Relaxed surfaces of Cs3Au3Bi2 (Cmcm)

Miller indices refer to the conventional cell with roughly a = 21.8 Å, b = 8.0 Å, c = 7.5 Å. A slab's termination, or an adsorbate's site, needn't be the most stable one. Unless it was free, the lattice is the bulk crystal's, which may come from another functional.

A (110) slab (12 Au, 8 Bi and 12 Cs atoms), relaxed in r2SCAN:
32
Lattice="7.4348 0 0 0 11.5414 0 0 0 32.7194" pbc="T T F"
Cs 1.859 2.82 8.443
Bi 5.576 2.38 9.577
Au 5.576 11.348 10.564
Cs 1.859 11.211 11.246
Cs 1.859 6.638 11.379
Bi 5.576 8.711 11.366
Au 0.031 2.928 11.492
Au 3.686 2.928 11.492
Cs 5.576 5.345 13.357
Au 3.753 9.037 13.41
Au 7.4 9.037 13.41
Bi 1.859 3.348 13.514
Cs 5.576 0.889 14.164
Au 1.859 0.803 14.546
Bi 1.859 9.714 15.319
Cs 1.859 6 16.26
Cs 5.576 8.699 16.46
Bi 5.576 4.984 17.4
Au 5.576 2.355 18.173
Cs 1.859 2.268 18.555
Bi 5.576 11.351 19.206
Au 0.035 5.661 19.31
Au 3.682 5.661 19.31
Cs 1.859 9.354 19.363
Au 3.749 0.229 21.227
Au 7.403 0.229 21.227
Cs 5.576 8.06 21.341
Bi 1.859 5.987 21.353
Cs 5.576 3.488 21.474
Au 1.859 3.351 22.156
Bi 1.859 0.777 23.142
Cs 5.576 0.337 24.276

A (010) slab (18 Au, 12 Bi and 18 Cs atoms), relaxed in r2SCAN:
48
Lattice="7.4348 0 0 0 21.4462 0 0 0 30.6279" pbc="T T F"
Cs 1.859 3.951 8.381
Cs 1.859 17.495 8.381
Bi 5.576 2.757 9.143
Bi 5.576 18.689 9.143
Au 5.576 0 9.199
Cs 1.859 0 9.897
Au 3.718 2.839 11.169
Au 7.434 2.839 11.169
Au 3.718 18.607 11.169
Au 7.434 18.607 11.169
Cs 1.859 6.483 12.458
Cs 1.859 14.963 12.458
Cs 5.576 0 12.992
Bi 1.859 2.728 13.212
Bi 1.859 18.718 13.212
Bi 5.576 7.991 13.266
Au 5.576 10.723 13.261
Bi 5.576 13.456 13.266
Au 1.859 0 13.387
Cs 5.576 4.285 13.842
Cs 5.576 17.162 13.842
Cs 1.859 10.723 13.898
Au 0 7.801 15.314
Au 3.717 7.801 15.314
Au 0 13.645 15.314
Au 3.717 13.645 15.314
Cs 5.576 10.723 16.73
Cs 1.859 4.285 16.786
Cs 1.859 17.162 16.786
Au 5.576 0 17.241
Bi 5.576 2.728 17.416
Bi 1.859 7.991 17.362
Au 1.859 10.723 17.367
Bi 1.859 13.456 17.362
Bi 5.576 18.718 17.416
Cs 1.859 0 17.636
Cs 5.576 6.483 18.17
Cs 5.576 14.963 18.17
Au 0.001 2.839 19.459
Au 3.716 2.839 19.459
Au 0.001 18.607 19.459
Au 3.716 18.607 19.459
Cs 5.576 0 20.731
Au 1.859 0 21.429
Bi 1.859 2.757 21.485
Bi 1.859 18.689 21.485
Cs 5.576 3.951 22.247
Cs 5.576 17.495 22.247

A (310) slab (12 Au, 8 Bi and 12 Cs atoms), relaxed in r2SCAN with the first 18 atoms held:
32
Lattice="7.4348 0 0 0 16.7021 0 0 0 31.9575" pbc="T T F"
Bi 1.859 3.304 12.442
Cs 1.859 7.048 13.671
Bi 5.576 13.398 14.035
Cs 5.576 1.239 14.276
Au 1.859 1.568 14.551
Cs 1.859 11.821 14.62
Bi 5.576 6.749 15.327
Au 0 14.847 15.453
Au 3.717 14.847 15.453
Au 0 8.4 16.504
Au 3.717 8.4 16.504
Bi 1.859 16.498 16.631
Cs 5.576 11.427 17.337
Au 5.576 4.977 17.406
Cs 1.859 5.306 17.681
Bi 1.859 9.849 17.922
Cs 5.576 16.199 18.287
Bi 5.576 3.241 19.516
Cs 1.859 1.157 8.358
Bi 5.576 0.204 9.805
Au 3.768 1.81 11.116
Au 7.385 1.81 11.116
Cs 5.576 4.723 11.814
Au 5.576 15.158 11.926
Cs 1.859 15.575 12.324
Cs 5.576 7.672 19.633
Au 1.859 8.089 20.031
Cs 1.859 1.822 20.144
Au 0.05 4.735 20.842
Au 3.667 4.735 20.842
Bi 1.859 6.341 22.153
Cs 5.576 5.388 23.599
